Relaxed surfaces of SiHfAs (P4/nmm)

Miller indices refer to the conventional cell with roughly a = 3.6 Å, c = 8.3 Å. A slab's termination, or an adsorbate's site, needn't be the most stable one. Unless it was free, the lattice is the bulk crystal's, which may come from another functional.

A (001) slab (2 As, 2 Hf and 2 Si atoms), relaxed in RPBE:
6
Lattice="3.6202 0 0 0 3.6202 0 0 0 21.4306" pbc="T T F"
As 2.715 2.715 7.643
Hf 0.905 0.905 8.552
Si 2.715 0.905 10.715
Si 0.905 2.715 10.715
Hf 2.715 2.715 12.878
As 0.905 0.905 13.787

A (001) slab with H added as an adsorbate (4 As, 1 H, 4 Hf and 4 Si atoms), relaxed in RPBE with the first 8 atoms held:
13
Lattice="3.6202 3.6202 0 -3.6202 3.6202 0 0 0 21.4306" pbc="T T F"
As -0.905 2.715 6.393
As 2.715 2.715 6.393
Hf 0.905 0.905 7.302
Hf 0.905 4.525 7.302
Si -0.905 0.905 9.465
Si -2.715 2.715 9.465
Si 0.905 2.715 9.465
Si -0.905 4.525 9.465
Hf -0.905 2.715 11.634
Hf 2.715 2.715 11.634
As 0.905 0.905 12.642
As 0.905 4.525 12.597
H 0.905 0.905 14.17

A (001) slab with OH added as an adsorbate (4 As, 1 H, 4 Hf, 1 O and 4 Si atoms), relaxed in RPBE with the first 8 atoms held:
14
Lattice="3.6202 3.6202 0 -3.6202 3.6202 0 0 0 21.4306" pbc="T T F"
As -0.905 2.715 6.393
As 2.715 2.715 6.393
Hf 0.905 0.905 7.302
Hf 0.905 4.525 7.302
Si -0.905 0.905 9.465
Si -2.715 2.715 9.465
Si 0.905 2.715 9.465
Si -0.905 4.525 9.465
Hf -0.904 2.712 11.633
Hf 2.716 2.718 11.633
As -2.711 4.525 12.582
As 0.902 4.525 12.611
O 0.796 0.906 14.439
H -1.916 4.53 14.794

A (001) slab with OH added as an adsorbate (4 As, 1 H, 4 Hf, 1 O and 4 Si atoms), relaxed in RPBE with the first 8 atoms held:
14
Lattice="3.6202 3.6202 0 -3.6202 3.6202 0 0 0 21.4306" pbc="T T F"
As -0.905 2.715 6.393
As 2.715 2.715 6.393
Hf 0.905 0.905 7.302
Hf 0.905 4.525 7.302
Si -0.905 0.905 9.465
Si -2.715 2.715 9.465
Si 0.905 2.715 9.465
Si -0.905 4.525 9.465
Hf -0.909 2.72 11.6
Hf 2.707 2.725 11.803
As 0.902 0.91 12.395
As 0.9 4.532 12.42
O -0.841 6.279 13.9
H 2.222 3.213 14.468

A (001) slab with OH added as an adsorbate (4 As, 1 H, 4 Hf, 1 O and 4 Si atoms), relaxed in RPBE with the first 8 atoms held:
14
Lattice="3.6202 3.6202 0 -3.6202 3.6202 0 0 0 21.4306" pbc="T T F"
As -0.905 2.715 6.393
As 2.715 2.715 6.393
Hf 0.905 0.905 7.302
Hf 0.905 4.525 7.302
Si -0.905 0.905 9.465
Si -2.715 2.715 9.465
Si 0.905 2.715 9.465
Si -0.905 4.525 9.465
Hf -0.846 2.645 11.657
Hf 2.774 2.785 11.657
O 0.116 0.905 12.376
As 0.892 4.525 12.64
H -2.55 4.525 12.743
As -1.015 4.525 13.991
